Relaxed crystal structures

Pd5ZnAl5 (P3m1), relaxed in r2SCAN:
{"group": "P3m1", "cell": {"a": 4.266, "c": 10.438}, "sites": [["Al", "1b", "1/3", "2/3", 0.074], ["Pd", "1c", "2/3", "1/3", 0.1646], ["Al", "1a", 0, 0, 0.2451], ["Pd", "1b", "1/3", "2/3", 0.323], ["Zn", "1c", "2/3", "1/3", 0.4189], ["Pd", "1a", 0, 0, 0.504], ["Al", "1b", "1/3", "2/3", 0.5788], ["Pd", "1c", "2/3", "1/3", 0.6771], ["Al", "1a", 0, 0, 0.7587], ["Pd", "1b", "1/3", "2/3", 0.8335], ["Al", "1c", "2/3", "1/3", 0.9263]]}

CsPd2Pt4Si4 (I4/mmm), relaxed in r2SCAN:
{"group": "I4/mmm", "cell": {"a": 3.952, "c": 27.385}, "sites": [["Cs", "2a", 0, 0, 0], ["Si", "4e", 0, 0, 0.4101], ["Pt", "8g", 0, 0.5, 0.1414], ["Si", "4e", 0, 0, 0.1951], ["Pd", "4d", 0, 0.5, 0.25]]}

NaPt8Si6 (P4/mmm), relaxed in r2SCAN:
{"group": "P4/mmm", "cell": {"a": 5.611, "c": 8.047}, "sites": [["Na", "1a", 0, 0, 0], ["Si", "4i", 0, 0.5, 0.1455], ["Pt", "8r", 0.25, 0.25, 0.3145], ["Si", "1b", 0, 0, 0.5], ["Si", "1d", 0.5, 0.5, 0.5]]}

PtSi (I4/mmm), relaxed in r2SCAN:
{"group": "I4/mmm", "cell": {"a": 3.919, "c": 10.283}, "sites": [["Pt", "4d", 0, 0.5, 0.25], ["Si", "4e", 0, 0, 0.3861]]}

NaPd2Pt6Si6 (Cmm2), relaxed in r2SCAN:
{"group": "Cmm2", "cell": {"a": 7.939, "b": 7.962, "c": 8.021}, "sites": [["Na", "2a", 0, 0, 0], ["Si", "4c", 0.25, 0.25, 0.1461], ["Si", "4c", 0.25, 0.25, 0.8535], ["Pd", "4d", 0.2508, 0, 0.3162], ["Pt", "4e", 0, 0.2495, 0.3123], ["Pt", "4d", 0.2501, 0, 0.6848], ["Pt", "4e", 0, 0.25, 0.6843], ["Si", "2a", 0, 0, 0.4989], ["Si", "2b", 0, 0.5, 0.499]]}

NiSi (I4/mmm), relaxed in r2SCAN:
{"group": "I4/mmm", "cell": {"a": 3.462, "c": 10.502}, "sites": [["Ni", "4d", 0, 0.5, 0.25], ["Si", "4e", 0, 0, 0.3888]]}

PdSi (I4/mmm), relaxed in r2SCAN:
{"group": "I4/mmm", "cell": {"a": 3.932, "c": 10.203}, "sites": [["Pd", "4d", 0, 0.5, 0.25], ["Si", "4e", 0, 0, 0.3859]]}

Sc5Pd9ZnSn4 (I-4), relaxed in r2SCAN:
{"group": "I-4", "cell": {"a": 10.181, "c": 6.516}, "sites": [["Zn", "2a", 0, 0, 0], ["Sc", "2b", 0, 0, 0.5], ["Sn", "8g", 0.2014, 0.3997, 0.003], ["Sc", "8g", 0.1915, 0.3968, 0.4894], ["Pd", "8g", 0.0976, 0.1916, 0.235], ["Pd", "8g", 0.0893, 0.193, 0.7681], ["Pd", "2d", 0, 0.5, 0.75]]}

Sc3Pd2Pt6Sn4 (R-3m), relaxed in r2SCAN:
{"group": "R-3m", "cell": {"a": 9.204, "c": 11.157}, "sites": [["Sc", "9e", 0.5, 0, 0], ["Sn", "9d", 0.5, 0, 0.5], ["Sn", "3b", 0, 0, 0.5], ["Pd", "6c", 0, 0, 0.2435], ["Pt", "18h", 0.1688, 0.8312, 0.0816]]}

Sc5Pd4Pt5ZnSn4 (I-4), relaxed in r2SCAN:
{"group": "I-4", "cell": {"a": 10.176, "c": 6.543}, "sites": [["Zn", "2a", 0, 0, 0], ["Sc", "2b", 0, 0, 0.5], ["Sn", "8g", 0.2014, 0.3999, 0.0014], ["Sc", "8g", 0.1919, 0.3966, 0.4896], ["Pt", "8g", 0.0985, 0.195, 0.2384], ["Pd", "8g", 0.0875, 0.1905, 0.771], ["Pt", "2d", 0, 0.5, 0.75]]}

Lu5Pd4Pt5ZnSn4 (I-4), relaxed in r2SCAN:
{"group": "I-4", "cell": {"a": 10.439, "c": 6.623}, "sites": [["Zn", "2a", 0, 0, 0], ["Lu", "2b", 0, 0, 0.5], ["Sn", "8g", 0.2033, 0.3986, -0.0037], ["Lu", "8g", 0.1891, 0.3964, 0.4857], ["Pt", "8g", 0.1008, 0.1928, 0.2342], ["Pd", "8g", 0.0863, 0.1913, 0.7736], ["Pt", "2d", 0, 0.5, 0.75]]}

Sc5Pd4Pt5ZnSn4 (R3m), relaxed in r2SCAN:
{"group": "R3m", "cell": {"a": 4.591, "c": 55.859}, "sites": [["Sc", "3a", 0, 0, 0.0464], ["Pt", "3a", 0, 0, 0.0979], ["Sn", "3a", 0, 0, 0.151], ["Pd", "3a", 0, 0, 0.2019], ["Sc", "3a", 0, 0, 0.2543], ["Pt", "3a", 0, 0, 0.3051], ["Zn", "3a", 0, 0, 0.3519], ["Pd", "3a", 0, 0, 0.3991], ["Sc", "3a", 0, 0, 0.4506], ["Pt", "3a", 0, 0, 0.5022], ["Sn", "3a", 0, 0, 0.5534], ["Pd", "3a", 0, 0, 0.6043], ["Sc", "3a", 0, 0, 0.6562], ["Pt", "3a", 0, 0, 0.7029], ["Sn", "3a", 0, 0, 0.7523], ["Pd", "3a", 0, 0, 0.8046], ["Sc", "3a", 0, 0, 0.8535], ["Pt", "3a", 0, 0, 0.9053], ["Sn", "3a", 0, 0, 0.9563]]}

Sc5Pd4Pt5ZnSn4 (Imm2), relaxed in r2SCAN:
{"group": "Imm2", "cell": {"a": 4.576, "b": 22.658, "c": 6.55}, "sites": [["Zn", "2a", 0, 0, 1.0051], ["Sn", "4d", 0, 0.2009, -0.0003], ["Sn", "4d", 0, 0.4021, -0.0024], ["Sc", "2a", 0, 0, 0.4738], ["Sc", "4d", 0, 0.1979, 0.5053], ["Sc", "4d", 0, 0.4088, 0.5096], ["Pd", "4d", 0, 0.0931, 0.7633], ["Pd", "4d", 0, 0.3031, 0.7465], ["Pt", "4d", 0, 0.0992, 0.2403], ["Pt", "4d", 0, 0.3031, 0.2586], ["Pt", "2b", 0, 0.5, 0.2407]]}

Sc5Pd4Pt5ZnSn4 (I-4), relaxed in LDA:
{"group": "I-4", "cell": {"a": 10.005, "c": 6.449}, "sites": [["Zn", "2a", 0, 0, 0], ["Sc", "2b", 0, 0, 0.5], ["Sn", "8g", 0.2015, 0.4002, 0.0028], ["Sc", "8g", 0.1918, 0.3967, 0.4893], ["Pt", "8g", 0.099, 0.1934, 0.237], ["Pd", "8g", 0.0881, 0.1914, 0.7706], ["Pt", "2d", 0, 0.5, 0.75]]}

Sc5Pd4Pt5ZnSn4 (P3m1), relaxed in r2SCAN:
{"group": "P3m1", "cell": {"a": 4.471, "c": 20.142}, "sites": [["Sn", "1a", 0, 0, 0.99], ["Pt", "1c", "2/3", "1/3", -0.0084], ["Sc", "1b", "1/3", "2/3", 0.0746], ["Pd", "1c", "2/3", "1/3", 0.1351], ["Sn", "1a", 0, 0, 0.1785], ["Pt", "1b", "1/3", "2/3", 0.2136], ["Sc", "1c", "2/3", "1/3", 0.284], ["Pt", "1b", "1/3", "2/3", 0.3515], ["Zn", "1a", 0, 0, 0.3854], ["Pt", "1c", "2/3", "1/3", 0.4201], ["Sc", "1b", "1/3", "2/3", 0.4865], ["Pt", "1c", "2/3", "1/3", 0.5578], ["Sn", "1a", 0, 0, 0.5954], ["Pd", "1b", "1/3", "2/3", 0.633], ["Sc", "1c", "2/3", "1/3", 0.7015], ["Pd", "1b", "1/3", "2/3", 0.77], ["Sn", "1a", 0, 0, 0.8055], ["Pd", "1c", "2/3", "1/3", 0.8468], ["Sc", "1b", "1/3", "2/3", 0.9085]]}
